Relaxed structures from a DFT study of these cases:
- In in place of one Si atom in the top plane of the Si-terminated NbSi2(10-12) surface
- In in place of one Si atom 0.4 Å below the Si-terminated NbSi2(10-12) surface
- In in place of one Si atom 1.9 Å below the Si-terminated NbSi2(10-12) surface
- In in place of one Si atom 4.1 Å below the Si-terminated NbSi2(10-12) surface

They can include metastable forms, forms that only their symmetry keeps from distorting, and reference structures, such as a clean host or a free molecule. Many lattices were held, and may come from another functional. Learned potentials proposed many of the starting structures, and made any amorphous part.

A slab (1 In, 24 Nb and 51 Si atoms), relaxed in rev-vdW-DF2 with the first 24 atoms held:
76
Lattice="9.6135 0 0 0 10.6258 0 0 0 23.9" pbc="T T F"
Si 1.15 6.619 5.537
Si 5.957 6.619 5.537
Si 3.553 10.208 5.5
Si 8.36 10.208 5.5
Si 2.403 2.51 5.987
Si 7.21 2.51 5.987
Si 3.657 5.579 6.362
Si 8.464 5.579 6.362
Nb 1.202 9.098 6.381
Nb 6.008 9.098 6.381
Nb 0 1.47 6.812
Nb 4.807 1.47 6.812
Nb 1.202 4.468 7.243
Nb 6.008 4.468 7.243
Si 3.657 7.987 7.262
Si 8.464 7.987 7.262
Si 2.403 0.43 7.637
Si 7.21 0.43 7.637
Si 3.553 3.358 8.124
Si 8.36 3.358 8.124
Si 1.15 6.947 8.087
Si 5.957 6.947 8.087
Si 0 9.874 8.573
Si 4.807 9.874 8.573
Si 1.252 2.304 8.93
Si 6.058 2.304 8.931
Nb 3.593 5.832 8.973
Nb 8.397 5.832 8.978
Nb 2.39 8.823 9.413
Nb 7.197 8.821 9.411
Nb 3.603 1.201 9.837
Nb 8.409 1.201 9.83
Si 1.242 4.713 9.827
Si 6.048 4.712 9.828
Si 4.795 7.797 10.222
Si 9.6 7.795 10.22
Si 1.139 0.094 10.72
Si 5.943 0.091 10.722
Si 3.553 3.692 10.694
Si 8.355 3.693 10.708
Si 2.385 6.616 11.157
Si 7.19 6.606 11.167
Nb 1.202 2.583 11.546
Nb 6.013 2.582 11.549
Si 3.65 9.697 11.558
Si 8.456 9.69 11.554
Nb 4.808 5.596 11.982
Nb 9.612 5.609 11.974
Si 3.673 1.493 12.448
Si 8.479 1.475 12.427
Nb 1.177 8.571 12.407
Nb 5.987 8.562 12.416
Si 2.385 4.551 12.792
Si 7.187 4.54 12.856
Si 1.177 0.402 13.335
Si 5.976 0.389 13.334
Si 3.534 7.473 13.262
Si 8.334 7.464 13.277
Si 9.612 3.34 13.786
Si 4.801 3.369 13.776
Nb 3.564 9.94 14.134
Nb 8.386 9.942 14.127
Si 5.993 6.445 14.303
Si 1.184 6.48 14.311
Nb 7.237 2.288 14.502
Nb 2.408 2.354 14.514
Nb 3.553 5.33 14.934
Nb 8.452 5.325 14.949
Si 1.192 8.977 15.033
Si 6 8.963 15.028
Si 0.074 1.336 15.316
Si 4.875 1.348 15.308
Si 1.167 4.384 15.702
Si 3.827 7.756 15.659
Si 8.701 7.756 15.671
In 5.916 4.26 16.287

A slab (1 In, 24 Nb and 51 Si atoms), relaxed in rev-vdW-DF2 with the first 24 atoms held:
76
Lattice="9.6135 0 0 0 10.6258 0 0 0 23.9" pbc="T T F"
Si 1.15 6.619 5.537
Si 5.957 6.619 5.537
Si 3.553 10.208 5.5
Si 8.36 10.208 5.5
Si 2.403 2.51 5.987
Si 7.21 2.51 5.987
Si 3.657 5.579 6.362
Si 8.464 5.579 6.362
Nb 1.202 9.098 6.381
Nb 6.008 9.098 6.381
Nb 0 1.47 6.812
Nb 4.807 1.47 6.812
Nb 1.202 4.468 7.243
Nb 6.008 4.468 7.243
Si 3.657 7.987 7.262
Si 8.464 7.987 7.262
Si 2.403 0.43 7.637
Si 7.21 0.43 7.637
Si 3.553 3.358 8.124
Si 8.36 3.358 8.124
Si 1.15 6.947 8.087
Si 5.957 6.947 8.087
Si 0 9.874 8.573
Si 4.807 9.874 8.573
Si 1.249 2.3 8.933
Si 6.059 2.3 8.931
Nb 3.592 5.834 8.976
Nb 8.399 5.831 8.972
Nb 2.388 8.823 9.412
Nb 7.196 8.823 9.41
Nb 3.599 1.198 9.829
Nb 8.409 1.2 9.848
Si 1.241 4.708 9.827
Si 6.051 4.711 9.826
Si 4.793 7.8 10.218
Si 9.599 7.798 10.217
Si 1.139 0.09 10.742
Si 5.942 0.092 10.723
Si 3.555 3.69 10.692
Si 8.359 3.69 10.697
Si 2.379 6.62 11.154
Si 7.192 6.616 11.153
Nb 1.209 2.582 11.549
Nb 6.014 2.58 11.548
Si 3.643 9.691 11.559
Si 8.452 9.682 11.554
Nb 4.806 5.612 11.966
Nb 9.612 5.596 11.982
Si 3.658 1.47 12.419
Nb 1.174 8.568 12.406
Nb 5.985 8.568 12.412
Si 8.48 1.458 12.482
Si 2.387 4.563 12.796
Si 7.184 4.562 12.793
Si 5.968 0.393 13.341
Si 8.337 7.448 13.271
Si 3.524 7.465 13.267
Si 1.142 0.401 13.407
Si 9.603 3.353 13.743
Si 4.786 3.35 13.769
Nb 3.56 9.934 14.138
Nb 8.34 9.895 14.116
Si 1.17 6.468 14.319
Si 5.975 6.472 14.301
Nb 2.452 2.368 14.487
Nb 7.152 2.375 14.489
Nb 3.591 5.315 14.939
Nb 8.394 5.284 14.952
Si 5.985 8.948 15.039
Si 1.17 8.97 15.022
Si 4.849 1.356 15.304
Si 1.162 4.324 15.699
Si 5.939 4.399 15.7
Si 3.85 7.746 15.667
Si 8.631 7.732 15.668
In 0.018 1.384 15.89

A slab (1 In, 24 Nb and 51 Si atoms), relaxed in rev-vdW-DF2 with the first 24 atoms held:
76
Lattice="9.6135 0 0 0 10.6258 0 0 0 23.9" pbc="T T F"
Si 1.15 6.619 5.537
Si 5.957 6.619 5.537
Si 3.553 10.208 5.5
Si 8.36 10.208 5.5
Si 2.403 2.51 5.987
Si 7.21 2.51 5.987
Si 3.657 5.579 6.362
Si 8.464 5.579 6.362
Nb 1.202 9.098 6.381
Nb 6.008 9.098 6.381
Nb 0 1.47 6.812
Nb 4.807 1.47 6.812
Nb 1.202 4.468 7.243
Nb 6.008 4.468 7.243
Si 3.657 7.987 7.262
Si 8.464 7.987 7.262
Si 2.403 0.43 7.637
Si 7.21 0.43 7.637
Si 3.553 3.358 8.124
Si 8.36 3.358 8.124
Si 1.15 6.947 8.087
Si 5.957 6.947 8.087
Si 0 9.874 8.573
Si 4.807 9.874 8.573
Si 1.253 2.307 8.934
Si 6.058 2.306 8.915
Nb 3.592 5.832 8.98
Nb 8.406 5.832 8.976
Nb 2.389 8.824 9.412
Nb 7.198 8.82 9.413
Nb 3.601 1.198 9.835
Nb 8.402 1.199 9.838
Si 1.249 4.714 9.835
Si 6.05 4.716 9.826
Si 4.797 7.795 10.223
Si 9.602 7.796 10.22
Si 1.129 0.089 10.724
Si 5.934 0.077 10.713
Si 3.565 3.689 10.721
Si 8.367 3.694 10.698
Si 2.382 6.618 11.165
Si 7.192 6.622 11.158
Nb 6.042 2.549 11.492
Nb 1.198 2.587 11.56
Si 3.642 9.675 11.565
Si 8.453 9.69 11.559
Nb 0.002 5.609 11.976
Nb 4.803 5.65 11.951
Si 3.597 1.432 12.426
Nb 1.165 8.562 12.417
Nb 5.983 8.569 12.431
Si 8.469 1.479 12.45
Si 7.198 4.548 12.797
Si 2.385 4.564 12.857
Si 1.142 0.382 13.333
Si 5.998 0.433 13.282
Si 3.504 7.456 13.322
Si 8.316 7.456 13.287
Si 9.612 3.331 13.802
In 4.816 3.355 13.854
Nb 3.562 9.945 14.14
Nb 8.369 9.925 14.14
Si 1.166 6.491 14.325
Si 5.956 6.465 14.29
Nb 2.324 2.286 14.549
Nb 7.292 2.311 14.594
Nb 8.399 5.306 14.955
Si 1.195 8.99 15.044
Nb 3.551 5.413 15.071
Si 5.987 9.061 15.067
Si 0.053 1.308 15.339
Si 5.087 1.02 15.438
Si 1.148 4.393 15.705
Si 8.713 7.743 15.675
Si 3.944 7.811 15.714
Si 6.024 4.593 15.893

A slab (1 In, 24 Nb and 51 Si atoms), relaxed in rev-vdW-DF2 with the first 24 atoms held:
76
Lattice="9.6135 0 0 0 10.6258 0 0 0 23.9" pbc="T T F"
Si 1.15 6.619 5.537
Si 5.957 6.619 5.537
Si 3.553 10.208 5.5
Si 8.36 10.208 5.5
Si 2.403 2.51 5.987
Si 7.21 2.51 5.987
Si 3.657 5.579 6.362
Si 8.464 5.579 6.362
Nb 1.202 9.098 6.381
Nb 6.008 9.098 6.381
Nb 0 1.47 6.812
Nb 4.807 1.47 6.812
Nb 1.202 4.468 7.243
Nb 6.008 4.468 7.243
Si 3.657 7.987 7.262
Si 8.464 7.987 7.262
Si 2.403 0.43 7.637
Si 7.21 0.43 7.637
Si 3.553 3.358 8.124
Si 8.36 3.358 8.124
Si 1.15 6.947 8.087
Si 5.957 6.947 8.087
Si 0 9.874 8.573
Si 4.807 9.874 8.573
Si 1.256 2.309 8.934
Si 6.06 2.311 8.934
Nb 3.594 5.828 8.974
Nb 8.398 5.832 8.976
Nb 7.167 8.804 9.338
Nb 2.397 8.823 9.41
Nb 3.605 1.202 9.838
Nb 8.412 1.253 9.816
Si 1.243 4.715 9.836
Si 6.057 4.72 9.837
Si 0.034 7.753 10.208
Si 4.799 7.793 10.224
Si 1.192 0.116 10.714
Si 5.928 0.08 10.72
Si 3.561 3.691 10.705
Si 8.363 3.714 10.706
Si 2.398 6.597 11.156
Si 7.198 6.643 11.17
Nb 1.215 2.59 11.567
Nb 6.015 2.581 11.558
Si 3.648 9.69 11.563
In 8.408 9.68 11.644
Nb 0.006 5.613 11.997
Nb 4.817 5.596 11.99
Nb 1.249 8.528 12.447
Si 3.671 1.474 12.452
Si 8.467 1.592 12.46
Nb 5.904 8.525 12.479
Si 2.394 4.555 12.813
Si 7.198 4.561 12.822
Si 3.517 7.43 13.306
Si 1.173 0.373 13.37
Si 6.02 0.372 13.369
Si 8.318 7.452 13.36
Si 4.811 3.336 13.801
Si 0.011 3.352 13.82
Nb 3.568 9.914 14.138
Si 1.178 6.469 14.337
Si 5.987 6.463 14.337
Nb 8.378 9.934 14.378
Nb 2.408 2.349 14.519
Nb 7.204 2.36 14.547
Nb 3.603 5.291 14.963
Nb 8.413 5.29 14.981
Si 1.227 8.941 15.078
Si 5.973 8.981 15.115
Si 0.076 1.349 15.341
Si 4.862 1.303 15.304
Si 1.187 4.395 15.724
Si 5.97 4.391 15.719
Si 3.888 7.739 15.697
Si 8.698 7.699 15.756
